Relaxed structures: Fm-3m Ba2MgWO6(110) on F-43m GaAs(110)

1 cell of Ba2MgWO6(110) on 2 of GaAs(110), with [1-10] along [001]; the film is strained by −1.1% and −1.1% in the plane and +0.8% along its normal. The learned potential PET-MAD placed the film on the substrate, for up to three pairs of terminations. DFT then relaxed up to 6 Å on each side of the interface, with the rest of the substrate held and the rest of the film rigid, and the same atoms of each slab alone.

The interface (24 As, 14 Ba, 24 Ga, 7 Mg, 42 O and 7 W atoms), relaxed in r2SCAN+rVV10:
118
Lattice="0 5.6497 0 -7.9899 0 0 0 0 57.6" pbc="T T F"
As -4.003 1.229 6.753
As -0.008 1.229 6.753
Ga -6 2.421 7.422
Ga -2.005 2.421 7.422
Ga -3.996 0.015 8.906
Ga -0.001 0.015 8.906
As -5.995 4.246 9.006
As -2 4.246 9.006
As -3.996 1.387 10.972
As -0.001 1.387 10.972
Ga -5.992 2.811 11.004
Ga -1.998 2.811 11.004
Ga -3.995 0 12.986
Ga 0 0 12.986
As -5.992 4.237 12.986
As -1.998 4.237 12.986
As -3.995 1.412 14.983
As 0 1.412 14.983
Ga -5.992 2.825 14.983
Ga -1.998 2.825 14.983
Ga -3.995 0 16.98
Ga 0 0 16.98
As -5.992 4.237 16.98
As -1.998 4.237 16.98
As -3.995 1.412 18.978
As 0 1.412 18.978
Ga -5.992 2.825 18.978
Ga -1.998 2.825 18.978
Ga -3.995 0 20.975
Ga 0 0 20.975
As -5.992 4.237 20.975
As -1.998 4.237 20.975
As -3.995 1.412 22.973
As 0 1.412 22.973
Ga -5.992 2.825 22.973
Ga -1.998 2.825 22.973
Ga -3.995 5.608 24.924
Ga 0 0.038 25.014
As -6.019 4.231 24.974
As -1.971 4.231 24.974
As -3.995 1.485 26.844
Ga -6.033 2.823 26.985
Ga -1.958 2.823 26.985
As -0.001 1.363 27.105
Ga -3.995 5.335 28.378
Ga 0 5.361 29.003
As -5.891 4.077 29.07
As -2.1 4.077 29.07
O 0 0.318 30.845
O 0 3.067 31.121
W 0 1.635 32.174
O -6.014 1.576 32.302
O -1.975 1.576 32.302
Ba -6.081 4.435 32.321
Ba -1.908 4.435 32.321
Mg -3.995 1.608 32.559
O 0.001 0.189 33.624
O 0.001 2.903 33.722
O -3.994 0.102 33.79
O -3.995 3.116 33.767
Ba -1.926 1.585 35.15
Ba -6.063 1.586 35.15
O -5.908 4.414 35.197
W -3.995 4.419 35.209
O -2.081 4.414 35.196
Mg 0 4.41 35.155
O -3.995 0.126 36.541
O -3.993 3.046 36.529
O -0.006 0.236 36.689
O -7.984 2.943 36.69
O -6.072 1.599 38.06
Mg -3.994 1.589 38.062
O -1.916 1.577 38.062
W 0 1.589 38.061
Ba -5.988 4.416 38.063
Ba -2.002 4.412 38.062
O -0.008 0.237 39.434
O -7.98 2.94 39.435
O -3.99 0.118 39.568
O -4 3.061 39.566
Ba -5.997 1.587 40.939
Ba -1.993 1.591 40.94
O -5.911 4.402 40.939
W -3.995 4.414 40.939
O -2.077 4.424 40.937
Mg 0.001 4.414 40.939
O -3.985 0.115 42.313
O -4.003 3.061 42.312
O -0.006 0.236 42.444
O -7.984 2.943 42.445
O -6.072 1.599 43.815
Mg -3.994 1.589 43.817
O -1.916 1.577 43.817
W 0 1.589 43.816
Ba -5.988 4.416 43.818
Ba -2.002 4.412 43.817
O -0.008 0.237 45.189
O -7.98 2.94 45.19
O -3.99 0.118 45.323
O -4 3.061 45.321
Ba -6.07 1.589 46.724
Ba -1.916 1.589 46.724
Mg -7.988 4.414 46.717
O -5.907 4.418 46.685
W -3.994 4.415 46.663
O -2.08 4.407 46.685
O -3.991 0.071 48.094
O -3.998 3.104 48.092
O 0 0.232 48.191
O -7.988 2.945 48.194
Mg -3.992 1.588 49.27
O -5.986 1.585 49.611
O -2 1.588 49.615
Ba -6.149 4.411 49.564
Ba -1.836 4.413 49.564
W -7.987 1.588 49.748
O 0.001 0.178 50.851
O -7.987 2.992 50.856

The strained slab of Fm-3m Ba2MgWO6(110) alone (14 Ba, 7 Mg, 42 O and 7 W atoms), relaxed in r2SCAN+rVV10:
70
Lattice="0 5.6497 0 -7.9899 0 0 0 0 33.6" pbc="T T F"
O 0 0.194 6.872
O 0 3.001 6.871
W 0 1.598 7.975
O -5.988 1.598 8.124
O -2.002 1.599 8.124
Ba -6.14 4.423 8.181
Ba -1.85 4.423 8.181
Mg -3.995 1.598 8.471
O 0 0.239 9.543
O 0 2.958 9.543
O -3.995 0.081 9.636
O -3.996 3.113 9.638
Ba -6.082 1.599 11.003
Ba -1.909 1.598 11.002
O -2.081 4.423 11.05
Mg 0 4.424 11.018
O -5.909 4.424 11.05
W -3.995 4.423 11.072
O -3.996 0.139 12.395
O -3.994 3.059 12.396
O -0.007 0.246 12.552
O -7.985 2.953 12.553
O -6.073 1.609 13.923
Mg -3.995 1.599 13.925
O -1.917 1.587 13.925
W -0.001 1.599 13.924
Ba -5.989 4.426 13.925
Ba -2.002 4.422 13.925
O -0.009 0.247 15.297
O -7.981 2.95 15.298
O -3.991 0.129 15.43
O -4.001 3.071 15.429
Ba -5.997 1.598 16.802
Ba -1.994 1.601 16.803
O -5.912 4.412 16.802
W -3.995 4.424 16.802
O -2.078 4.434 16.8
Mg 0 4.424 16.802
O -3.986 0.126 18.175
O -4.004 3.072 18.175
O -0.007 0.246 18.306
O -7.985 2.953 18.308
O -6.073 1.609 19.678
Mg -3.995 1.599 19.68
O -1.917 1.587 19.68
W -0.001 1.599 19.679
Ba -5.989 4.426 19.68
Ba -2.002 4.422 19.68
O -0.009 0.247 21.052
O -7.981 2.95 21.053
O -3.991 0.129 21.185
O -4.001 3.071 21.184
O -5.908 4.428 22.547
W -3.995 4.425 22.526
O -2.081 4.418 22.548
Ba -6.071 1.6 22.587
Ba -1.917 1.599 22.587
Mg 0 4.424 22.58
O -3.992 0.081 23.957
O -3.999 3.114 23.955
O -0.001 0.242 24.054
O 0.001 2.955 24.057
Mg -3.993 1.599 25.132
Ba -6.15 4.421 25.427
Ba -1.837 4.423 25.426
O -5.987 1.595 25.474
O -2.001 1.598 25.478
W -7.988 1.598 25.61
O 0 0.188 26.714
O -7.988 3.003 26.719
